Relaxed surfaces of CsAl2Ti2F15 (C2)

Miller indices refer to the conventional cell with roughly a = 9.1 Å, b = 5.0 Å, c = 12.6 Å, beta = 105.8°. A slab's termination, or an adsorbate's site, needn't be the most stable one. Unless it was free, the lattice is the bulk crystal's, which may come from another functional.

A (11-1) slab (6 Al, 3 Cs, 45 F and 6 Ti atoms), relaxed in r2SCAN with the first 22 atoms held:
60
Lattice="5.1844 0 0 -0.2136 12.4219 0 0 0 29.0458" pbc="T T F"
F 0.328 8.977 12.346
F 3.934 6.97 12.445
F 1.335 6.671 12.75
F 1.41 11.337 12.994
Al 2.837 5.802 13.297
F 4.108 11.052 13.539
F 4.322 4.887 13.791
Ti 0.426 10.164 13.941
F 1.788 4.587 14.145
F 0.237 2.415 14.335
F 1.997 9.07 14.454
F 2.929 6.769 14.827
F 4.512 8.763 14.787
Cs 2.804 0.952 14.948
Ti 0.208 3.993 15.199
F 0.657 11.002 15.485
Al 3.038 8.333 15.742
F 3.846 3.682 16.007
F 0.365 5.771 16.037
F 1.187 3.315 16.536
F 3.132 9.929 16.601
F 1.555 7.922 16.7
F 3.693 7.978 7.54
F -0.023 5.247 7.743
F 1.194 8.776 8.15
F 2.069 6.312 8.907
Ti 2.682 8.233 8.93
Al 0.765 5.028 9.165
F 3.07 9.982 9.347
F 2.011 3.833 9.36
F 3.42 1.481 9.777
F 4.666 3.787 9.817
Cs 0.48 11.674 9.913
F 4.301 7.919 10.176
F 1.675 8.048 10.639
F 0.347 5.828 10.669
Ti 3.168 2.962 10.782
F 1.627 2.322 11.423
Al 0.23 7.409 11.493
F 2.834 4.728 11.779
F 4.11 2.396 12.157
F 4.162 7.646 17.002
F 4.301 12.381 17.155
Al 0.455 6.685 17.534
F 1.794 12.025 17.798
F 1.909 5.822 18.052
Ti 3.346 11.238 18.109
F 4.59 5.562 18.419
F 4.948 10.113 18.599
F 2.978 3.636 19.019
F 0.56 7.698 19.067
F 2.336 9.802 19.15
Cs 0.384 2.477 19.445
Ti 3.013 5.378 19.725
Al 0.804 9.254 19.674
F 3.632 12.06 19.656
F 3.13 7.178 19.952
F 1.481 5.126 20.586
F 4.084 4.848 21.034
F 0.501 9.569 21.238

A (11-1) slab (10 Al, 5 Cs, 75 F and 10 Ti atoms), relaxed in r2SCAN with the first 22 atoms held:
100
Lattice="5.1844 0 0 -0.2136 12.4219 0 0 0 37.5555" pbc="T T F"
F 3.132 9.929 16.601
F 1.555 7.922 16.7
F 4.14 7.623 17.005
F 4.214 12.289 17.249
Al 0.457 6.754 17.552
F 1.729 12.004 17.794
F 1.942 5.839 18.046
Ti 3.231 11.116 18.195
F 4.593 5.54 18.4
F 3.042 3.367 18.59
F 4.802 10.022 18.709
F 2.133 9.715 19.042
F 0.55 7.721 19.082
Cs 0.425 1.905 19.203
Ti 3.013 4.946 19.454
F 3.462 11.954 19.74
Al 0.658 9.285 19.997
F 1.466 4.634 20.262
F 3.17 6.724 20.291
F 3.992 4.267 20.791
F 0.753 10.881 20.856
F 4.359 8.874 20.954
F 3.758 7.967 7.571
F 0.118 5.258 7.787
F 1.271 8.742 8.203
F 2.192 6.289 8.993
Ti 2.769 8.205 8.979
Al 0.881 5.007 9.218
F 2.116 3.793 9.399
F 3.181 9.949 9.383
F 3.572 1.452 9.755
F 4.777 3.778 9.833
Cs 0.558 11.564 9.879
F 4.342 7.825 10.216
F 0.479 5.8 10.727
F 1.704 8.103 10.693
Ti 3.298 2.905 10.784
F 1.793 2.21 11.453
Al 0.307 7.386 11.547
F 2.914 4.649 11.805
F 4.288 2.376 12.143
F 0.175 8.961 12.376
F 4.063 6.837 12.495
F 1.479 6.69 12.781
F 1.449 11.192 12.808
Al 2.92 5.718 13.301
F 4.112 11.037 13.408
F 4.374 4.798 13.873
Ti 0.423 10.191 13.898
F 1.846 4.565 14.168
F 0.42 2.38 14.393
F 1.974 9.081 14.464
Cs 2.973 0.939 14.7
F 2.993 6.763 14.828
F 4.518 8.831 14.818
Ti 0.298 3.951 15.261
F 0.676 11.181 15.347
Al 3.039 8.328 15.734
F 0.376 5.757 16.05
F 3.951 3.54 16.057
F 1.292 3.35 16.613
F 1.759 8.577 21.266
F 2.065 0.812 21.506
Al 3.26 7.699 21.802
F 4.76 0.55 22.052
F 4.734 6.762 22.288
Ti 0.857 12.074 22.447
F 2.216 6.467 22.636
F 0.651 4.283 22.812
F 2.426 10.994 23.008
F 3.358 8.675 23.33
F 4.925 10.704 23.321
Cs 3.21 2.894 23.393
Ti 0.63 5.859 23.681
F 1.3 0.502 23.997
Al 3.468 10.222 24.271
F 0.776 7.674 24.428
F 4.292 5.542 24.529
F 1.631 5.203 25.009
F 1.988 9.809 25.222
F 3.553 11.836 25.214
F 4.596 9.517 25.495
F 4.871 1.856 25.716
Al 0.889 8.535 25.982
F 2.375 1.499 26.393
F 2.338 7.653 26.466
Ti 3.932 0.714 26.691
F 5.025 7.389 26.832
F 0.122 11.977 27.195
F 3.412 5.463 27.444
F 0.993 9.531 27.535
F 2.694 11.697 27.735
Cs 0.821 4.291 27.928
Ti 3.448 7.205 28.145
F 4.246 1.536 28.235
Al 1.175 11.07 28.212
F 3.577 9.003 28.366
F 1.915 6.963 29.005
F 4.518 6.676 29.455
F 0.866 11.271 29.794

A (31-1) slab (10 Al, 5 Cs, 75 F and 10 Ti atoms), relaxed in r2SCAN with the first 31 atoms held:
100
Lattice="8.7305 0 0 2.6991 12.1269 0 0 0 30.2386" pbc="T T F"
F 6.193 3.854 13.366
F 1.574 4.225 13.466
F 7.482 8.156 13.635
F 3.399 7.785 13.669
F 7.15 1.309 13.835
F 2.311 1.709 13.763
F 4.276 5.449 13.948
F 8.409 5.807 13.977
F 10.256 9.428 14.284
F 5.458 9.899 14.385
F 4.832 2.155 14.726
Ti 6.531 2.631 14.888
F 8.349 3.44 14.921
Al 9.539 4.809 14.997
F 2.047 6.133 15.083
Al 3.754 6.743 15.11
F 5.449 7.37 15.138
F 7.846 10.273 15.231
Ti 6.661 8.919 15.28
Cs 3.204 11.832 15.314
F 1.954 3.781 15.954
F 6.065 4.151 16.054
F 3.243 8.082 16.223
F 7.891 7.711 16.257
F 2.911 1.235 16.423
F 6.802 1.635 16.351
F 8.768 5.375 16.536
F 4.171 5.733 16.565
F 6.017 9.354 16.872
F 9.95 9.825 16.973
F 0.593 2.081 17.314
F 6.861 1.83 8.176
F 7.315 8.23 8.305
F 6.2 4.469 8.415
F 9.039 5.367 8.387
F 3.67 6.792 8.527
F 5.042 9.633 9.022
F 4.446 2.599 9.228
Ti 6.17 2.978 9.374
Cs 0.102 0.211 9.663
Ti 6.43 8.749 9.689
F 8.166 3.485 9.868
Al 9.26 4.874 9.942
Al 3.421 6.863 10.148
F 1.771 6.228 10.196
F 7.146 10.251 10.315
F 5.179 7.518 10.394
F 1.77 3.841 10.692
F 6.444 1.719 10.759
F 5.773 4.285 10.92
F 2.901 8.327 10.968
F 7.549 7.864 11.087
F 2.57 1.358 11.199
F 8.423 5.515 11.377
F 3.852 5.808 11.479
F 9.702 10.008 11.761
F 9.044 2.264 12.174
Ti 2.026 2.681 12.295
F 3.842 3.458 12.38
Al 5.053 4.829 12.418
F 6.255 6.207 12.548
Al 7.948 6.816 12.527
F 9.653 7.474 12.528
Cs 7.542 12.08 12.549
F 3.391 10.305 12.599
Ti 2.142 9.018 12.684
Ti 2.291 2.535 17.465
F 4.085 3.347 17.457
Al 5.331 4.652 17.561
F 6.523 6.012 17.702
Al 8.21 6.707 17.713
F 9.939 7.318 17.755
Ti 2.436 8.877 17.829
F 3.603 10.239 17.826
Cs 7.713 11.751 18.08
F 6.358 3.557 18.5
F 3.803 7.625 18.637
F 1.975 4.084 18.72
F 7.674 7.987 18.828
F 2.567 1.555 18.952
F 4.55 5.199 19.133
F 7.307 1.095 19.184
F 8.635 5.656 19.151
F 10.703 9.158 19.525
F 8.647 3.189 19.848
F 5.665 9.422 19.753
Al 3.856 6.532 19.936
Al 9.677 4.589 20.053
F 2.242 6.098 20.202
F 5.052 1.955 20.255
Ti 6.744 2.527 20.258
F 8.306 9.953 20.55
Ti 7.021 8.74 20.736
Cs 3.453 11.828 20.72
F 6.518 4.13 21.022
F 4.797 7.163 21.123
F 7.623 7.169 21.276
F 1.303 4.332 21.642
F 7.361 1.672 21.705
F 6.396 9.344 22.27

A (31-1) slab (14 Al, 7 Cs, 105 F and 14 Ti atoms), relaxed in r2SCAN with the first 31 atoms held:
140
Lattice="8.7305 0 0 2.6991 12.1269 0 0 0 35.4147" pbc="T T F"
F 1.954 3.781 15.954
F 6.065 4.151 16.054
F 3.243 8.082 16.223
F 7.891 7.711 16.257
F 2.911 1.235 16.423
F 6.802 1.635 16.351
F 8.768 5.375 16.536
F 4.171 5.733 16.565
F 6.017 9.354 16.872
F 9.95 9.825 16.973
F 0.593 2.081 17.314
Ti 2.292 2.557 17.476
F 4.11 3.367 17.509
Al 5.3 4.735 17.585
F 6.538 6.059 17.671
Al 8.245 6.669 17.698
F 9.941 7.296 17.726
F 3.607 10.199 17.819
Ti 2.422 8.845 17.868
Cs 7.695 11.758 17.902
F 6.445 3.707 18.542
F 1.826 4.077 18.642
F 3.652 7.637 18.845
F 7.735 8.008 18.812
F 2.563 1.561 18.939
F 7.403 1.161 19.011
F 4.529 5.302 19.124
F 8.662 5.659 19.153
F 10.509 9.281 19.461
F 5.711 9.751 19.562
F 5.084 2.007 19.902
F 6.896 1.898 8.146
F 7.446 8.226 8.348
F 9.163 5.237 8.388
F 6.284 4.541 8.5
F 3.665 6.647 8.537
F 5.057 9.493 8.853
F 4.475 2.666 9.193
Ti 6.203 3.002 9.381
Cs 0.147 0.245 9.612
Ti 6.427 8.707 9.655
F 8.192 3.457 9.935
Al 9.296 4.838 9.978
F 1.777 6.205 10.246
Al 3.438 6.804 10.154
F 5.201 7.452 10.349
F 6.987 10.248 10.339
F 6.447 1.687 10.717
F 1.801 3.812 10.744
F 2.944 8.294 10.942
F 5.805 4.244 10.978
F 7.537 7.871 11.096
F 2.664 1.359 11.16
F 8.423 5.526 11.377
F 3.877 5.775 11.505
F 9.752 10.002 11.591
F 9.116 2.14 12.18
Ti 2.084 2.614 12.31
F 3.883 3.43 12.437
Al 5.08 4.809 12.46
Al 7.951 6.832 12.527
F 9.638 7.523 12.522
F 3.428 10.31 12.512
Cs 7.611 12.033 12.539
F 6.263 6.201 12.574
Ti 2.148 9.058 12.615
F 6.246 3.855 13.423
F 1.568 4.159 13.46
F 3.328 7.806 13.648
F 7.47 8.175 13.639
F 2.396 1.575 13.732
F 7.179 1.319 13.83
F 4.28 5.431 13.982
F 8.438 5.821 13.967
F 10.218 9.621 14.158
F 5.475 9.881 14.32
F 4.847 2.137 14.73
Ti 6.542 2.624 14.895
F 8.36 3.435 14.944
Al 9.541 4.799 14.984
F 2.046 6.124 15.072
Al 3.745 6.744 15.095
F 5.427 7.395 15.121
F 7.829 10.296 15.229
Ti 6.662 8.934 15.276
Cs 3.25 11.838 15.257
Ti 6.786 2.475 20.052
F 8.616 3.292 20.115
Al 1.056 4.667 20.185
F 2.313 5.974 20.271
Al 4.013 6.593 20.281
F 5.689 7.239 20.338
F 8.098 10.144 20.432
Cs 3.458 11.735 20.423
Ti 6.915 8.796 20.466
F 6.355 4.059 21.123
F 2.196 3.622 21.161
F 8.13 7.586 21.447
F 3.433 7.977 21.354
F 7.054 1.509 21.527
F 3.188 1.006 21.625
F 9.052 5.285 21.739
F 4.444 5.579 21.749
F 6.251 9.228 22.05
F 10.142 9.807 22.204
F 0.89 1.913 22.519
Ti 2.593 2.357 22.63
F 4.39 3.169 22.558
Al 5.628 4.486 22.673
F 6.802 5.85 22.861
Al 8.461 6.592 22.908
F 10.164 7.265 22.944
F 3.857 10.146 22.921
Ti 2.665 8.811 22.962
Cs 7.933 11.544 23.4
F 6.66 3.394 23.598
F 4.055 7.528 23.736
F 2.291 3.94 23.873
F 7.854 7.823 24.034
F 2.879 1.431 24.147
F 4.837 5.036 24.245
F 8.952 5.544 24.331
F 7.589 0.958 24.353
F 2.27 9.09 24.676
F 5.937 9.395 24.948
F 8.948 3.066 24.993
Al 4.188 6.413 25.001
Al 1.264 4.454 25.201
F 5.344 1.853 25.415
Ti 7.041 2.413 25.396
F 2.597 5.972 25.365
F 8.5 9.713 25.854
Cs 3.746 11.705 25.878
Ti 7.183 8.525 25.969
F 6.809 4.04 26.11
F 5.251 7.065 26.09
F 7.917 6.999 26.489
F 1.62 4.201 26.789
F 7.651 1.591 26.863
F 6.524 9.088 27.505

A (100) slab (6 Al, 3 Cs, 45 F and 6 Ti atoms), relaxed in r2SCAN with the first 24 atoms held:
60
Lattice="4.9671 0 0 0 12.6003 0 0 0 29.507" pbc="T T F"
F 1.521 7.335 12.48
F 3.436 9.032 12.561
F 0.953 9.778 12.568
F 4.004 11.475 12.649
F 0.932 0.606 12.669
F 3.469 1.573 12.883
Al 1.984 8.69 13.591
Ti 4.526 0.42 13.775
F 0.105 5.727 14.633
F 2.98 7.549 14.591
F 0.542 8.329 14.621
Cs 2.485 3.726 14.754
F 2.402 10.026 14.754
F 0.105 1.724 14.874
F 0.542 11.722 14.886
F 2.98 12.502 14.916
Ti 4.526 7.031 15.733
Al 1.984 11.362 15.916
F 3.469 5.879 16.624
F 0.932 6.845 16.838
F 4.004 8.577 16.858
F 0.953 10.274 16.939
F 3.436 11.02 16.946
F 1.521 0.117 17.027
F 4.407 7.466 7.87
F 3.433 11.33 8.016
F 0.95 12.368 8.037
F 1.405 9.685 8.581
Ti 2.003 11.324 9.031
Al 4.417 7.483 9.488
F 2.497 0.24 10.04
Cs 4.91 1.799 9.959
F 2.517 4.572 10.13
F 0.409 6.21 10.162
F 2.869 7.141 10.163
F 4.951 8.714 10.519
F 3.052 10.34 10.492
F 0.475 11.234 10.508
Ti 1.987 5.744 11.367
Al 4.469 10.177 11.536
F 0.977 4.572 12.226
F 3.43 5.594 12.365
F 3.43 1.857 17.142
F 0.977 2.88 17.281
Al 4.469 9.875 17.971
Ti 1.987 1.708 18.14
F 0.475 8.817 18.999
F 3.052 9.712 19.015
F 4.951 11.338 18.988
F 2.869 0.311 19.344
F 0.409 1.242 19.346
F 2.517 2.879 19.377
Cs 4.91 5.653 19.548
F 2.497 7.211 19.467
Al 4.417 12.568 20.019
Ti 2.003 8.728 20.476
F 1.405 10.367 20.926
F 0.95 7.684 21.47
F 3.433 8.722 21.492
F 4.407 12.586 21.637

A (10-1) slab (12 Al, 6 Cs, 90 F and 12 Ti atoms), relaxed in r2SCAN with the first 44 atoms held:
120
Lattice="9.9342 0 0 0 13.3795 0 0 0 28.7492" pbc="T T F"
F 4.885 4.764 12.313
F 9.852 4.764 12.313
Cs 2.485 11.453 12.313
Cs 7.452 11.453 12.313
F 3.416 8.533 12.819
F 8.383 8.533 12.819
F 1.521 2.291 12.956
F 6.488 2.291 12.956
F 3.026 5.96 13.524
F 7.993 5.96 13.524
Ti 2.043 7.669 13.533
Ti 7.01 7.669 13.533
F 0.105 13.046 13.532
F 5.072 13.046 13.532
F 0.986 9.123 13.613
F 5.953 9.123 13.613
F 3.436 3.521 14.128
F 8.403 3.521 14.128
Al 4.468 5.013 14.067
Al 9.435 5.013 14.067
F 0.497 6.53 14.056
F 5.464 6.53 14.056
F 0.953 4.08 14.622
F 5.92 4.08 14.622
F 2.98 1.071 14.693
F 7.948 1.071 14.693
Al 1.984 2.588 14.683
Al 6.951 2.588 14.683
F 3.469 11.857 15.136
F 8.436 11.857 15.136
F 0.542 1.642 15.225
F 5.509 1.642 15.225
F 2.589 7.935 15.217
F 7.556 7.935 15.217
Ti 4.526 13.312 15.217
Ti 9.493 13.312 15.217
F 4.004 5.311 15.794
F 8.971 5.311 15.794
F 0.932 12.448 15.93
F 5.899 12.448 15.93
F 2.402 2.838 16.436
F 7.369 2.838 16.436
Cs 0.001 9.527 16.436
Cs 4.968 9.527 16.436
F 9.604 8.006 6.775
F 4.316 9.733 7.499
F 7.444 9.349 7.607
Cs 9.882 1.883 7.694
Ti 8.847 8.51 8.279
F 7.719 6.813 8.409
F 9.716 9.978 8.765
F 8.982 4.184 8.934
F 3.865 4.407 8.944
F 2.975 7.661 9.007
Ti 4.264 9.18 9.133
F 0.496 7.494 9.226
F 7.461 1.686 9.348
F 2.436 1.756 9.341
F 5.518 7.793 9.351
F 2.835 9.944 9.883
F 1.017 5.24 10.094
F 5.938 5.443 10.06
Al 1.859 6.742 10.062
Al 7.009 6.856 10.056
F 7.945 8.43 10.084
F 5.342 10.243 10.062
Al 4.408 4.497 10.543
F 0.406 2.875 10.649
F 5.409 2.978 10.579
Al 9.352 4.406 10.589
F 8.42 5.974 10.699
F 3.35 6.047 10.761
F 1.018 0.343 10.976
F 5.908 0.347 10.998
Ti 2.034 1.83 11.083
Ti 6.916 1.819 11.052
F 2.994 3.528 11.203
F 7.925 3.518 11.201
F 1.449 7.442 11.614
F 8.31 0.923 11.724
F 6.402 7.277 11.704
F 3.406 0.926 11.757
F 8.885 0.324 17.046
F 0.857 6.679 17.016
F 5.891 6.675 17.001
F 3.934 0.161 17.135
F 0.474 4.082 17.546
F 5.476 4.073 17.547
Ti 4.518 5.77 17.667
Ti 9.399 5.783 17.696
F 3.498 7.257 17.764
F 8.394 7.255 17.759
F 0.969 1.626 18.048
F 5.834 1.554 17.99
F 2.888 4.726 18.101
Al 6.892 3.104 18.205
Al 1.901 3.195 18.16
F 7.893 4.625 18.169
Al 9.493 0.747 18.693
Al 4.342 0.859 18.689
F 8.422 2.159 18.688
F 3.499 2.361 18.657
F 7.829 10.736 18.715
F 0.491 12.55 18.667
F 5.322 11.058 18.851
F 4.912 5.849 19.411
F 0.02 5.914 19.398
F 8 13.193 19.402
F 2.978 0.104 19.52
Ti 6.746 11.81 19.624
F 6.351 3.197 19.805
F 1.528 3.414 19.815
F 5.456 13.331 19.753
F 2.261 11.002 19.989
F 0.27 0.791 20.34
Ti 1.396 12.473 20.472
Cs 2.431 5.708 21.063
F 9.925 11.638 21.148
F 6.779 11.26 21.26
F 2.155 12.978 21.974

A (31-2) slab (10 Al, 5 Cs, 75 F and 10 Ti atoms), relaxed in r2SCAN with the first 41 atoms held:
100
Lattice="8.7305 0 0 -1.5398 12.3279 0 0 0 30.4766" pbc="T T F"
Al 5.047 6.338 12.659
F 3.857 4.983 12.872
F 0.34 3.686 12.951
Ti 2.04 4.185 13.009
F 7.482 9.795 13.171
F 3.399 9.439 13.282
F 1.525 11.175 13.538
F 5.458 11.657 13.538
F 6.193 5.533 13.81
F 1.574 5.916 13.831
Cs 4.743 1.414 14.04
F 4.276 7.214 14.045
F -0.321 7.57 13.998
F -0.884 12.2 14.286
F 2.311 3.518 14.649
Ti 6.661 10.886 14.618
F 7.15 3.143 14.804
F 5.449 9.342 14.804
Al 3.754 8.723 14.909
F 2.047 8.121 15.011
Al 0.808 6.809 15.205
F -0.381 5.455 15.418
F 4.832 4.157 15.497
Ti 6.531 4.656 15.555
F 3.243 10.266 15.717
F -0.84 9.911 15.828
F 6.017 11.646 16.084
F 1.219 12.128 16.084
F 1.954 6.004 16.356
F 6.065 6.387 16.377
F 4.171 8.041 16.543
Cs 0.504 1.885 16.586
F 0.037 7.686 16.591
F 5.147 0.343 16.832
F 6.802 3.989 17.195
Ti 2.422 11.357 17.164
F 2.911 3.614 17.349
F 1.21 9.813 17.35
Al -0.485 9.194 17.455
F 6.538 8.593 17.557
Al 5.3 7.28 17.751
F 7.227 9.238 7.914
F 6.859 4.065 7.983
F 3.438 7.935 8.25
F 1.144 4.998 8.787
F 4.977 10.626 8.772
Cs 4.457 0.636 9.022
F 4.955 5.638 9.016
F 7.65 6.296 9.306
Ti 6.411 9.717 9.359
Ti 6.414 4.756 9.54
Al 3.373 7.808 9.896
F 7.125 11.286 9.856
F 1.7 7.19 9.99
F 5.218 8.391 9.951
F 5.777 3.129 10.114
Al 0.516 5.764 10.142
F 8.091 4.329 10.519
F 2.944 9.372 10.581
F 7.553 8.962 10.74
F 1.057 11.261 10.927
F 1.724 5.055 11.299
F 5.874 5.47 11.34
F 3.86 7.027 11.413
Cs 8.552 1.267 11.621
F -0.202 6.726 11.575
F 3.44 11.674 11.714
Ti 2.161 10.427 12.09
F 2.634 2.679 12.155
F 0.927 8.926 12.206
Al -0.756 8.222 12.393
F 6.249 7.687 12.477
F 4.107 5.938 17.939
F 0.621 4.606 18.17
Ti 2.347 5.086 18.239
F 3.843 10.471 18.237
F -0.914 10.572 18.49
F 1.799 12.079 18.649
F 6.402 6.449 18.942
F 0.011 8.258 18.852
F 4.453 8.122 19.093
F 1.855 6.698 19.228
F 2.78 4.331 19.779
Al 4.017 9.718 19.821
F 6.433 12.304 19.835
F 5.777 4.132 19.888
F 2.322 9.127 19.875
F 5.782 9.788 20.152
Al 0.944 7.96 20.351
Ti 6.979 5.332 20.458
Ti -1.31 10.983 20.534
F -0.397 6.688 20.625
F 0.129 12.02 20.707
F 8.177 4.103 20.813
Cs 4.319 1.47 20.895
F -0.173 9.388 20.904
F 3.695 10.988 20.878
F 1.691 7.596 21.794
F 6.173 5.769 21.932
F 6.866 11.07 22.188

A (31-2) slab (14 Al, 7 Cs, 105 F and 14 Ti atoms), relaxed in r2SCAN with the first 41 atoms held:
140
Lattice="8.7305 0 0 -1.5398 12.3279 0 0 0 35.5683" pbc="T T F"
Al 0.808 6.809 15.205
F -0.381 5.455 15.418
F 4.832 4.157 15.497
Ti 6.531 4.656 15.555
F 3.243 10.266 15.717
F -0.84 9.911 15.828
F 6.017 11.646 16.084
F 1.219 12.128 16.084
F 1.954 6.004 16.356
F 6.065 6.387 16.377
F 4.171 8.041 16.543
Cs 0.504 1.885 16.586
F 0.037 7.686 16.591
F 5.147 0.343 16.832
F 6.802 3.989 17.195
Ti 2.422 11.357 17.164
F 2.911 3.614 17.349
F 1.21 9.813 17.35
Al -0.485 9.194 17.455
F 6.538 8.593 17.557
Al 5.3 7.28 17.751
F 0.593 4.628 18.043
F 4.11 5.926 17.964
Ti 2.292 5.128 18.101
F -0.996 10.737 18.263
F 3.652 10.382 18.373
F 7.251 0.271 18.63
F 1.778 12.118 18.63
F 6.445 6.475 18.902
F 1.826 6.858 18.923
Cs 4.996 2.356 19.132
F 4.529 8.157 19.137
F -0.068 8.512 19.089
F 0.908 0.814 19.378
F 2.563 4.461 19.741
Ti 6.914 11.829 19.71
F 7.403 4.085 19.895
F 5.702 10.285 19.896
Al 4.006 9.665 20
F 2.299 9.064 20.103
Al 1.061 7.751 20.296
F 5.36 10.132 8.033
F 7.247 3.883 8.146
F -0.951 9.065 8.12
F 3.563 7.542 8.378
F 5.108 5.265 8.835
Cs 3.107 3.068 8.912
F 1.243 5.11 8.85
Ti 6.547 9.609 9.222
F 7.719 6.282 9.356
Ti 6.605 4.657 9.594
F 6.848 11.254 9.83
Al 3.396 7.895 9.978
F 5.217 8.513 9.998
F 1.686 7.311 10.078
Al 0.583 5.868 10.231
F 5.948 3.091 10.255
F -0.467 4.351 10.614
F 2.944 9.467 10.551
F -1.116 8.931 10.757
F 0.925 11.23 10.953
F 1.83 5.116 11.319
F 5.902 5.495 11.286
F 3.9 7.029 11.425
Cs 8.185 1.24 11.651
F -0.166 6.719 11.657
F 3.368 11.781 11.736
F 2.679 2.764 12.017
Ti 2.121 10.533 12.076
F 0.956 8.944 12.259
Al -0.723 8.271 12.398
F 6.289 7.68 12.491
Al 5.103 6.335 12.669
F 3.934 4.954 12.873
F 0.412 3.663 13.02
Ti 2.11 4.182 13.03
F 7.479 9.813 13.161
F 3.347 9.486 13.263
F 1.479 11.301 13.524
F 5.427 11.595 13.517
F 6.23 5.547 13.805
F 1.607 5.869 13.847
F 4.266 7.232 13.997
F -0.304 7.597 14.02
Cs 4.674 1.385 14.176
F -0.955 12.232 14.22
F 2.46 3.37 14.571
Ti 6.662 10.878 14.642
F 7.104 3.151 14.702
F 5.442 9.338 14.78
Al 3.744 8.73 14.915
F 2.049 8.112 14.977
F -0.133 6.404 20.454
F 5.112 5.043 20.66
Ti 6.809 5.577 20.676
F 3.496 11.243 20.742
F -0.611 10.938 20.932
F 7.778 0.263 21.162
F 3.064 0.894 21.163
F 6.271 7.294 21.46
F 0.191 8.714 21.511
F 4.425 8.974 21.619
F 2.026 7.043 21.651
F 5.469 1.337 21.869
Ti 4.255 0.054 22.197
F 7.255 4.976 22.273
F 1.467 10.876 22.326
F 2.487 4.665 22.531
Al -0.24 10.149 22.507
Cs 0.42 2.548 22.622
F 6.781 9.474 22.66
Al 5.544 8.146 22.866
F 4.243 6.847 23.035
F 4.151 11.451 23.278
Ti 2.442 6.187 23.475
F -0.706 11.542 23.521
F 3.699 0.749 23.73
F 0.593 5.982 23.831
F 0.379 9.246 23.86
F 6.638 7.251 23.99
F 4.691 9.042 24.18
F 2.212 7.782 24.512
F 7.982 0.918 24.833
F 7.038 4.615 24.765
Al 4.298 10.672 24.844
F 3.067 5.337 24.885
F 2.571 10.205 24.882
F 6.077 10.713 25.165
Ti 7.725 6.166 25.385
F 1.726 0.854 25.526
Al 1.216 9.088 25.464
Ti -1.146 12.002 25.526
F -0.111 7.845 25.733
Cs 5.13 2.4 25.901
F 0.077 10.512 25.891
F 4.046 11.889 25.982
F 0.178 5.34 26.385
F 6.48 6.446 26.576
F 1.93 8.87 26.95
F 7.102 12.136 27.196

A (20-1) slab (12 Al, 6 Cs, 90 F and 12 Ti atoms), relaxed in r2SCAN with the first 46 atoms held:
120
Lattice="9.9342 0 0 2.4835 12.1729 0 0 0 29.9752" pbc="T T F"
F 3.436 5.324 12.584
F 8.403 5.324 12.584
Cs 4.968 11.757 12.722
Cs 9.935 11.757 12.722
F 5.92 6.018 12.859
F 10.887 6.018 12.859
F 5.072 1.495 13.329
F 10.039 1.495 13.329
Al 1.984 4.635 13.422
Al 6.951 4.635 13.422
F 4.004 7.572 13.545
F 8.971 7.572 13.545
F 2.98 3.21 13.946
F 7.948 3.21 13.946
F 5.899 9.18 14.187
F 10.867 9.18 14.187
F 5.509 3.928 14.254
F 10.476 3.928 14.254
F 3.469 10.005 14.734
F 8.436 10.005 14.734
Ti 4.526 2.316 14.824
Ti 9.493 2.316 14.824
F 2.402 5.463 14.988
F 7.369 5.463 14.988
F 3.469 0.921 15.241
F 8.436 0.921 15.241
Ti 4.526 8.609 15.151
Ti 9.493 8.609 15.151
F 5.509 6.998 15.722
F 10.476 6.998 15.722
F 0.932 1.745 15.788
F 5.899 1.745 15.788
F 2.98 7.715 16.03
F 7.948 7.715 16.03
F 4.004 3.354 16.43
F 8.971 3.354 16.43
Al 1.984 6.291 16.553
Al 6.951 6.291 16.553
F 5.072 9.43 16.646
F 10.039 9.43 16.646
F 5.92 4.908 17.116
F 10.887 4.908 17.116
Cs 2.485 11.341 17.253
Cs 7.452 11.341 17.253
F 3.436 5.602 17.391
F 8.403 5.602 17.391
F 4.46 5.641 7.681
F 9.399 5.61 7.664
Cs 3.772 11.482 8.05
F 2.491 2.147 8.624
F 7.557 2.178 8.654
F 11.247 7.572 9.142
F 6.404 7.82 9.148
Al 4.438 5.001 9.172
Al 9.364 5.015 9.173
F 5.382 3.579 9.332
F 10.338 3.602 9.342
F 3.504 8.998 9.279
F 8.379 9.555 9.474
F 11.164 10.26 9.54
F 2.878 4.481 9.668
F 7.813 4.512 9.686
F 5.849 10.389 9.923
Ti 2.005 2.712 10.249
Ti 6.989 2.682 10.249
Ti 2.008 8.804 10.263
Ti 6.965 9.012 10.377
F 4.988 5.856 10.529
F 1.041 1.259 10.582
F 6.011 1.274 10.633
F 9.914 5.835 10.554
F 3.468 2.218 11.083
F 8.454 2.228 11.12
F 8.041 7.417 11.146
F 3.038 7.298 11.16
F 5.451 8.168 11.539
F 10.45 8.166 11.517
F 2.561 9.853 11.692
F 1.521 3.731 11.855
F 6.493 3.738 11.861
F 7.453 9.899 11.929
Al 4.482 6.781 12.047
Al 9.434 6.789 12.044
Al 4.469 4.137 17.932
Al 9.446 4.146 17.927
F 2.484 1.023 18.039
F 1.523 7.194 18.122
F 6.491 7.189 18.113
F 7.521 1.069 18.308
F 10.416 2.756 18.431
F 5.483 2.764 18.468
F 3.072 3.506 18.824
F 8.006 3.628 18.816
F 8.453 8.699 18.849
F 3.471 8.708 18.898
F 4.932 5.101 19.421
F 9.966 5.061 19.445
F 6.015 9.649 19.354
F 10.974 9.67 19.382
Ti 1.996 1.91 19.591
Ti 6.974 2.135 19.728
Ti 2.004 8.219 19.729
Ti 6.992 8.237 19.724
F 0.876 0.536 20.043
F 7.825 6.4 20.267
F 2.87 6.458 20.33
F 6.197 0.689 20.471
F 3.411 1.362 20.491
F 5.393 7.336 20.649
F 10.331 7.332 20.629
F 8.473 1.949 20.71
F 1.437 3.097 20.825
F 6.285 3.383 20.835
Al 4.432 5.925 20.816
Al 9.373 5.908 20.791
F 7.572 8.726 21.321
F 2.478 8.798 21.352
Cs 11.218 11.624 21.92
F 4.436 5.31 22.318
F 9.419 5.289 22.291
